Relaxed structures: P-4m2 Ga2AsP(112) [zincblende (110)] on Ia-3 Y2O3(110)

2 cells of Ga2AsP(112) on 1 of Y2O3(110), with [02-1] along [1-1-1]; the film is strained by −4.3% and −4.6% in the plane and +2.9% along its normal. The learned potential PET-MAD placed the film on the substrate, for up to three pairs of terminations. DFT then relaxed up to 6 Å on each side of the interface, with the rest of the substrate held and the rest of the film rigid, and the same atoms of each slab alone.

The strained slab of P-4m2 Ga2AsP(112) [zincblende (110)] alone (24 As, 48 Ga and 24 P atoms), relaxed in r2SCAN+rVV10:
96
Lattice="9.167 0 0 -3.0557 8.6428 0 0 0 35.84" pbc="T T F"
As 2.333 0.224 6.485
As 5.388 4.546 6.485
P -0.628 2.386 6.615
P 2.428 6.707 6.615
Ga 4.574 0.066 7.209
Ga -1.537 4.388 7.209
Ga 1.564 2.326 7.252
Ga 4.619 6.647 7.252
Ga 7.911 1.505 8.716
Ga 1.8 5.826 8.716
Ga 4.828 3.749 8.768
Ga -1.283 8.07 8.768
As 5.539 1.478 8.864
P 2.518 3.638 8.893
As -0.573 5.799 8.864
P 5.573 7.959 8.892
P 2.498 0.389 10.825
As -0.589 2.528 10.833
P 5.554 4.71 10.825
As 2.466 6.849 10.833
Ga 4.804 0.463 10.926
Ga 1.777 2.578 10.851
Ga -1.307 4.784 10.926
Ga 4.832 6.899 10.851
Ga 4.847 3.688 12.829
Ga -1.264 8.01 12.829
P 5.563 1.497 12.874
Ga 7.865 1.54 12.924
As 2.493 3.627 12.879
P -0.549 5.818 12.874
Ga 1.753 5.861 12.924
As 5.549 7.948 12.879
Ga 4.839 0.453 14.846
Ga -1.272 4.774 14.846
As 2.485 0.392 14.896
P -0.557 2.583 14.892
Ga 1.745 2.626 14.942
As 5.541 4.713 14.896
P 2.499 6.904 14.892
Ga 4.801 6.947 14.942
As 5.533 1.477 16.914
Ga 7.887 1.539 16.864
P 2.491 3.669 16.909
As -0.578 5.799 16.914
Ga 1.776 5.86 16.864
P 5.547 7.99 16.909
Ga 4.793 3.712 16.959
Ga -1.318 8.033 16.959
P 2.484 0.433 18.926
As -0.586 2.563 18.931
Ga 1.768 2.625 18.881
P 5.539 4.755 18.926
As 2.469 6.885 18.931
Ga 4.824 6.946 18.881
Ga 4.785 0.476 18.977
Ga -1.326 4.798 18.977
P 5.531 1.519 20.944
As 2.462 3.649 20.948
Ga 4.816 3.71 20.899
P -0.58 5.84 20.944
Ga -1.296 8.032 20.899
As 5.517 7.971 20.948
Ga 7.833 1.562 20.994
Ga 1.722 5.883 20.994
Ga 4.808 0.475 22.916
Ga -1.303 4.796 22.916
As 2.454 0.414 22.966
P -0.588 2.605 22.961
Ga 1.714 2.648 23.011
As 5.51 4.735 22.966
P 2.468 6.926 22.961
Ga 4.77 6.969 23.011
Ga 7.863 1.543 24.914
Ga 1.752 5.864 24.914
As 5.499 1.467 25
P 2.447 3.661 25.005
Ga 4.752 3.707 24.988
As -0.613 5.789 25
Ga -1.36 8.029 24.988
P 5.503 7.982 25.005
P 2.449 0.434 26.941
P 5.505 4.756 26.941
As -0.591 2.571 26.969
As 2.465 6.892 26.969
Ga 4.75 0.488 27.116
Ga 1.784 2.646 27.068
Ga -1.361 4.81 27.116
Ga 4.84 6.967 27.068
Ga 7.563 1.198 28.622
Ga 4.585 3.417 28.583
Ga 1.452 5.519 28.622
Ga -1.527 7.739 28.583
P 5.373 1.374 29.219
P -0.739 5.695 29.219
As 2.348 3.458 29.339
As 5.404 7.78 29.339

The interface (24 As, 48 Ga, 60 O, 24 P and 40 Y atoms), relaxed in r2SCAN+rVV10:
196
Lattice="9.167 0 0 -3.0557 8.6428 0 0 0 56" pbc="T T F"
O 5.155 0.825 7.167
Y 1.737 5.123 7.214
O 5.423 8.007 7.18
O 3.927 5.138 7.254
Y 4.38 2.929 7.415
O -0.431 5.522 7.376
Y -1.753 7.263 7.428
O 2.05 3.072 7.5
Y 7.308 1.183 7.588
O 6.492 3.27 7.562
Y 4.395 6.605 8.792
O -0.757 8.548 8.793
O 2.039 6.404 8.923
Y -1.496 4.283 9.043
O -0.489 2.272 9.077
Y 1.501 8.625 9.11
O 6.604 6.33 9.199
O 6.793 0.095 9.446
Y 1.686 2.013 9.395
O 4.019 2.173 9.438
O 4.067 5.609 10.836
Y -1.328 7.403 10.809
O 6.594 3.25 10.857
O -0.473 5.261 10.94
Y 7.82 1.367 11.02
Y 1.728 5.679 11.039
O 2.052 3.471 11.106
O 0.85 0.788 11.195
O 0.835 7.836 11.182
Y 4.398 3.394 11.26
Y 7.441 4.462 12.646
O 3.917 8.638 12.569
O -2.329 6.713 12.651
O 3.783 1.839 12.807
Y 1.528 2.161 12.889
Y 4.583 6.482 12.889
O -0.727 2.482 12.97
O 2.329 6.251 13.127
Y 1.726 8.502 13.132
O 5.25 4.326 13.208
Y 7.838 0.94 14.517
O 2.194 3.515 14.596
O -0.862 5.123 14.604
O 0.994 0.853 14.677
Y 4.385 2.96 14.76
Y -1.726 7.282 14.76
O 0.473 7.704 14.842
O 5.638 1.08 14.924
O 5.117 7.377 14.915
Y 1.329 5.542 15.003
O 5.385 4.231 16.312
O 8.173 2.119 16.393
Y 1.329 2.301 16.388
O 2.583 6.624 16.55
Y 4.583 0 16.631
Y -1.528 4.321 16.631
O 3.529 2.018 16.712
Y 4.782 6.342 16.874
O -2.061 6.524 16.869
O 0.727 4.412 16.95
O 0.994 1.265 18.347
Y 4.782 3.101 18.259
O 0.473 7.563 18.338
O 5.638 0.939 18.42
Y 7.838 1.361 18.502
Y 1.726 5.683 18.502
O 5.117 7.789 18.585
O 6.973 3.52 18.658
O 3.917 5.128 18.666
Y -1.726 7.703 18.746
O 0.833 4.297 20.033
Y 4.394 0.142 20.14
O 3.796 2.391 20.153
O 6.833 6.167 20.304
Y 1.527 2.143 20.386
Y 4.59 6.492 20.378
O 2.346 6.808 20.406
O 8.412 1.906 20.629
Y -1.334 4.18 20.608
O -0.872 8.626 20.658
Y 1.755 5.262 21.955
O 5.289 0.86 22.11
O 4.105 5.159 22.134
O 5.247 7.814 22.188
Y 4.392 2.965 22.277
Y -1.725 7.315 22.275
O 2.143 3.072 22.375
O 6.595 3.438 22.398
O -0.475 5.453 22.395
Y 7.489 1.239 22.576
O 2.363 0.103 23.501
O 2.167 6.639 23.504
O -0.317 2.502 23.734
Y 4.311 6.592 23.88
Y -1.437 4.331 24.012
Y 1.48 8.575 24.018
Y 1.717 1.961 24.244
O 3.97 2.161 24.498
O 6.546 6.249 24.466
O 6.773 0.022 24.56
P 3.419 4.922 26.184
Ga -2.048 6.983 26.168
As 0.34 6.97 26.186
P 0.39 0.542 26.333
Ga 7.272 0.591 26.305
Ga 4.345 2.816 26.258
As 6.682 2.877 26.299
Ga 1.25 4.932 26.835
As 3.451 1.591 28.218
P 3.361 8.068 28.232
Ga 1.082 1.453 28.332
Ga 4.098 5.876 28.27
As 6.462 5.915 28.276
Ga 1.044 7.939 28.342
P 0.336 3.651 28.481
Ga 7.184 3.674 28.466
Ga 7.137 0.413 30.263
As 3.438 4.82 30.341
P 0.319 6.964 30.349
As 0.339 0.48 30.385
Ga 4.126 2.546 30.36
P 6.429 2.607 30.383
Ga 1.086 4.793 30.376
Ga -1.992 6.883 30.38
Ga 7.158 3.672 32.325
Ga 1.046 7.993 32.325
Ga 1.085 1.499 32.42
P 3.386 1.542 32.37
As 0.345 3.733 32.375
Ga 4.14 5.82 32.42
P 6.442 5.863 32.37
As 3.4 8.055 32.375
Ga 4.11 2.586 34.342
Ga -2.001 6.907 34.342
Ga 7.204 0.413 34.438
P 0.339 0.456 34.388
As 6.464 2.648 34.392
Ga 1.092 4.734 34.438
P 3.394 4.777 34.388
As 0.353 6.969 34.392
Ga 1.062 1.5 36.36
As 3.416 1.562 36.41
P 0.346 3.692 36.405
Ga 4.118 5.822 36.36
As 6.472 5.883 36.41
P 3.402 8.013 36.405
Ga 7.212 3.649 36.455
Ga 1.1 7.97 36.455
Ga 7.181 0.414 38.377
As 0.368 0.476 38.427
P 6.466 2.606 38.422
Ga 1.07 4.736 38.377
As 3.424 4.797 38.427
P 0.354 6.927 38.422
Ga 4.164 2.563 38.472
Ga -1.948 6.884 38.472
P 3.418 1.52 40.44
Ga 7.189 3.65 40.395
As 0.376 3.711 40.444
P 6.473 5.841 40.44
Ga 1.078 7.971 40.395
As 3.432 8.033 40.444
Ga 1.116 1.477 40.49
Ga 4.172 5.798 40.49
Ga 4.141 2.564 42.412
Ga -1.97 6.885 42.412
P 0.37 0.434 42.457
Ga 7.235 0.391 42.507
As 6.495 2.625 42.462
Ga 1.124 4.712 42.507
P 3.426 4.755 42.457
As 0.384 6.947 42.462
Ga 1.086 1.496 44.41
Ga 4.142 5.817 44.41
As 3.45 1.572 44.496
P 0.39 3.699 44.501
Ga 7.253 3.653 44.484
As 6.506 5.893 44.496
Ga 1.142 7.974 44.484
P 3.446 8.021 44.501
P 6.5 2.605 46.437
P 0.389 6.926 46.437
As 0.373 0.468 46.465
As 3.429 4.789 46.465
Ga 7.165 0.393 46.564
Ga 4.199 2.551 46.611
Ga 1.054 4.714 46.564
Ga -1.912 6.872 46.611
Ga 1.386 1.841 48.118
Ga 7.42 3.943 48.079
Ga 4.441 6.163 48.118
Ga 1.309 8.265 48.079
P 3.576 1.665 48.715
P 6.632 5.986 48.715
As 0.49 3.902 48.835
As 3.546 8.223 48.835
